Relaxed structures: Pm-3m TiTc(110) on I4/mmm WSi2(001)

3 cells of TiTc(110) on 4 of WSi2(001), with [1-10] along [110]; the film is strained by +3.7% and −2.2% in the plane and −1.2% along its normal. The learned potential PET-MAD placed the film on the substrate, for up to three pairs of terminations. DFT then relaxed up to 6 Å on each side of the interface, with the rest of the substrate held and the rest of the film rigid, and the same atoms of each slab alone.

The interface (24 Si, 18 Tc, 18 Ti and 12 W atoms), relaxed in r2SCAN+rVV10:
72
Lattice="3.2036 3.2036 0 -6.4072 6.4072 0 0 0 35.84" pbc="T T F"
Si -1.596 1.6 6.503
Si -4.8 4.804 6.503
Si -1.596 4.804 6.503
Si -4.8 8.007 6.503
W -3.201 3.203 7.78
W 0.003 3.203 7.78
W -6.405 6.407 7.78
W -3.201 6.407 7.78
Si -1.598 1.6 9.03
Si -4.802 4.804 9.03
Si -1.598 4.804 9.03
Si -4.802 8.007 9.03
Si -3.202 3.203 10.335
Si 0.001 3.203 10.335
Si -6.406 6.406 10.335
Si -3.202 6.406 10.335
W -1.602 1.602 11.625
W 1.602 1.602 11.625
W -4.805 4.805 11.625
W -1.602 4.805 11.625
Si -0.006 3.197 12.932
Si -3.202 6.409 12.91
Si -0.003 6.409 12.924
Si -3.202 9.608 12.924
Si 1.594 1.613 14.238
Si -4.805 4.807 14.213
Si -1.59 4.798 14.237
Si 1.581 4.785 14.259
W 3.19 3.201 15.515
W -3.195 6.416 15.46
W -0.003 6.394 15.514
W -0.006 3.198 15.625
Si -4.79 4.822 16.711
Si -1.721 4.89 16.74
Si -4.721 7.888 16.741
Si -1.583 1.623 16.77
Tc 0.196 1.368 18.518
Tc -1.845 3.406 18.52
Tc -3.815 5.803 18.644
Ti 0.639 3.853 18.812
Ti -1.183 6.335 18.763
Ti -3.282 8.438 18.763
Tc 1.915 2.983 20.811
Ti -2.828 4.652 20.829
Tc -0.229 5.126 20.811
Ti -4.966 6.792 20.829
Tc -2.274 7.345 20.831
Ti -0.815 2.397 20.876
Tc 0.328 1.401 22.974
Tc -1.812 3.54 22.974
Ti 0.835 4.048 22.989
Tc -3.906 5.714 22.974
Ti -1.248 6.238 22.988
Ti -3.381 8.373 22.987
Ti -0.73 2.483 25.115
Tc 1.941 3.016 25.122
Ti -2.866 4.619 25.115
Tc -0.195 5.152 25.122
Ti -5.002 6.755 25.115
Tc -2.33 7.288 25.122
Tc 0.343 1.414 27.271
Tc -1.793 3.549 27.271
Ti 0.875 4.083 27.252
Tc -3.929 5.685 27.271
Ti -1.261 6.219 27.252
Ti -3.396 8.355 27.252
Ti -0.722 2.477 29.31
Ti -2.858 4.613 29.31
Ti -4.994 6.748 29.31
Tc 1.949 3.015 29.379
Tc -0.187 5.151 29.379
Tc -2.323 7.286 29.379

The strained slab of Pm-3m TiTc(110) alone (18 Tc and 18 Ti atoms), relaxed in r2SCAN+rVV10:
36
Lattice="3.2036 3.2036 0 -6.4072 6.4072 0 0 0 24" pbc="T T F"
Tc 0.32 1.398 6.64
Tc -1.816 3.534 6.64
Tc -3.952 5.67 6.64
Ti 0.853 4.067 6.717
Ti -1.283 6.202 6.717
Ti -3.418 8.338 6.717
Ti -0.749 2.466 8.776
Tc 1.921 2.999 8.76
Ti -2.885 4.601 8.776
Tc -0.215 5.135 8.76
Ti -5.02 6.737 8.776
Tc -2.351 7.271 8.759
Tc 0.318 1.398 10.92
Tc -1.817 3.534 10.92
Ti 0.853 4.067 10.946
Tc -3.953 5.669 10.92
Ti -1.283 6.203 10.946
Ti -3.419 8.339 10.946
Ti -0.75 2.466 13.068
Tc 1.921 2.999 13.074
Ti -2.886 4.602 13.068
Tc -0.215 5.135 13.074
Ti -5.022 6.737 13.068
Tc -2.35 7.271 13.074
Tc 0.323 1.396 15.223
Tc -1.813 3.532 15.223
Ti 0.856 4.066 15.204
Tc -3.948 5.668 15.223
Ti -1.28 6.202 15.204
Ti -3.416 8.338 15.204
Ti -0.742 2.46 17.262
Tc 1.929 2.998 17.331
Ti -2.878 4.595 17.262
Tc -0.207 5.133 17.331
Ti -5.013 6.731 17.262
Tc -2.342 7.269 17.331
